Relaxed structures: Amm2 KNbO3(010) on Fm-3m MgSe(100)

2 cells of KNbO3(010) on 3 of MgSe(100), with [100] along [011]; the film is strained by +1.4% and −2.8% in the plane and +1.6% along its normal. The learned potential PET-MAD placed the film on the substrate, for up to three pairs of terminations. DFT then relaxed up to 6 Å on each side of the interface, with the rest of the substrate held and the rest of the film rigid, and the same atoms of each slab alone.

The interface (14 K, 21 Mg, 14 Nb, 42 O and 21 Se atoms), relaxed in r2SCAN+rVV10:
112
Lattice="3.8544 0 0 0 11.5633 0 0 0 51.84" pbc="T T F"
Se 1.933 1.92 6.655
Se 1.933 5.774 6.655
Se 1.933 9.629 6.655
Mg 0.005 3.851 6.868
Mg 0.005 7.705 6.868
Mg 0.005 11.559 6.868
Mg 1.928 1.928 9.392
Mg 1.928 5.783 9.392
Mg 1.928 9.637 9.392
Se 3.853 3.852 9.498
Se 3.853 7.706 9.498
Se 3.853 11.561 9.498
Mg 0 0 12.186
Se 1.927 1.927 12.186
Mg 0 3.854 12.186
Se 1.927 5.782 12.186
Mg 0 7.709 12.186
Se 1.927 9.636 12.186
Se 0 0 14.912
Mg 1.927 1.927 14.912
Se 0 3.854 14.912
Mg 1.927 5.782 14.912
Se 0 7.709 14.912
Mg 1.927 9.636 14.912
Mg 0 0 17.637
Se 1.927 1.927 17.637
Mg 0 3.854 17.637
Se 1.927 5.782 17.637
Mg 0 7.709 17.637
Se 1.927 9.636 17.637
Se 0 0.018 20.224
Mg 1.928 1.962 20.395
Se 0 7.695 20.435
Mg 1.928 9.614 20.36
Se 0 3.866 20.464
Mg 1.928 5.782 20.511
Mg 0 0.016 22.739
Se 1.928 9.765 23.042
Se 1.928 1.816 23.155
Mg 0.001 7.804 23.211
Mg 0 3.8 23.262
Se 1.928 5.8 23.321
O 3.854 8.364 25.18
O 3.854 3.366 25.323
K 1.925 10.485 26.184
K 1.926 4.843 26.369
O 1.926 1.668 26.557
Nb 3.854 2.144 26.642
Nb 3.853 7.743 26.846
O 1.926 7.403 26.903
O 3.853 0.353 27.973
O 3.853 6.004 28.004
O 3.853 9.166 28.016
O 3.853 3.244 28.097
Nb 3.853 10.772 29.427
K 1.926 1.932 29.492
O 1.926 4.623 29.536
Nb 3.853 4.907 29.515
O 1.926 10.46 29.516
K 1.926 7.766 29.582
O 3.853 0.447 30.84
O 3.853 6.198 30.855
O 3.853 3.311 30.979
O 3.853 9.076 30.974
O 1.927 1.743 32.361
Nb 3.853 2.067 32.364
K 1.926 4.832 32.364
O 1.927 7.525 32.361
Nb 3.853 7.849 32.364
K 1.926 10.614 32.364
O 3.853 0.376 33.839
O 3.853 3.26 33.779
O 3.853 6.158 33.839
O 3.853 9.042 33.779
O 1.927 4.634 35.249
O 1.927 10.416 35.249
K 1.926 1.942 35.251
Nb 3.853 4.958 35.251
K 1.926 7.723 35.251
Nb 3.853 10.74 35.251
O 3.853 0.369 36.667
O 3.853 3.267 36.726
O 3.853 6.151 36.667
O 3.853 9.048 36.726
O 1.927 1.743 38.136
Nb 3.853 2.067 38.138
K 1.926 4.832 38.138
O 1.927 7.525 38.136
Nb 3.853 7.849 38.138
K 1.926 10.614 38.138
O 3.853 0.376 39.613
O 3.853 3.26 39.554
O 3.853 6.158 39.613
O 3.853 9.042 39.554
K 1.925 1.916 40.976
O 1.926 4.639 40.994
Nb 3.852 4.94 41.028
K 1.925 7.698 40.976
O 1.926 10.42 40.994
Nb 3.852 10.722 41.028
O 3.853 3.245 42.39
O 3.853 9.027 42.39
O 3.853 0.282 42.507
O 3.853 6.064 42.507
Nb 3.853 2.103 43.815
Nb 3.853 7.884 43.815
O 1.927 1.615 43.957
O 1.927 7.396 43.957
K 1.928 4.809 44.178
K 1.928 10.591 44.178
O 0.001 3.253 45.154
O 0.001 9.034 45.154

The strained slab of Amm2 KNbO3(010) alone (14 K, 14 Nb and 42 O atoms), relaxed in r2SCAN+rVV10:
70
Lattice="3.8544 0 0 0 11.5633 0 0 0 33.6" pbc="T T F"
O 3.853 3.312 6.903
O 3.853 9.094 6.903
K 1.926 4.85 7.877
K 1.926 10.632 7.878
O 1.926 1.66 8.076
O 1.926 7.441 8.076
Nb 3.853 2.156 8.236
Nb 3.853 7.938 8.236
O 3.853 0.32 9.524
O 3.853 6.101 9.524
O 3.853 3.287 9.672
O 3.853 9.068 9.672
Nb 3.853 4.995 11.018
Nb 3.853 10.777 11.018
K 1.925 1.987 11.076
O 1.925 4.69 11.055
K 1.925 7.768 11.076
O 1.925 10.472 11.055
O 3.853 0.476 12.392
O 3.853 6.258 12.392
O 3.853 3.354 12.53
O 3.853 9.136 12.53
O 1.926 1.793 13.912
Nb 3.852 2.117 13.914
K 1.925 4.882 13.914
O 1.926 7.575 13.912
Nb 3.852 7.899 13.914
K 1.925 10.664 13.914
O 3.853 3.31 15.33
O 3.853 9.092 15.33
O 3.852 0.426 15.389
O 3.852 6.208 15.389
K 1.925 1.992 16.801
O 1.926 4.684 16.799
Nb 3.852 5.008 16.801
K 1.925 7.773 16.801
O 1.926 10.466 16.799
Nb 3.852 10.79 16.801
O 3.853 0.42 18.217
O 3.853 6.201 18.217
O 3.852 3.317 18.276
O 3.852 9.098 18.276
O 1.926 1.793 19.686
Nb 3.852 2.117 19.689
K 1.925 4.882 19.689
O 1.926 7.575 19.686
Nb 3.852 7.899 19.689
K 1.925 10.664 19.689
O 3.853 3.31 21.104
O 3.853 9.092 21.104
O 3.852 0.426 21.164
O 3.852 6.208 21.164
K 1.925 1.966 22.527
O 1.925 4.689 22.544
K 1.925 7.748 22.527
O 1.925 10.47 22.544
Nb 3.851 4.99 22.578
Nb 3.851 10.772 22.578
O 3.852 3.296 23.94
O 3.852 9.077 23.94
O 3.853 0.332 24.057
O 3.853 6.114 24.057
Nb 3.852 2.153 25.365
Nb 3.852 7.934 25.365
O 1.926 1.665 25.508
O 1.926 7.446 25.508
K 1.927 4.859 25.729
K 1.927 10.641 25.729
O 0 3.303 26.704
O 0 9.085 26.704
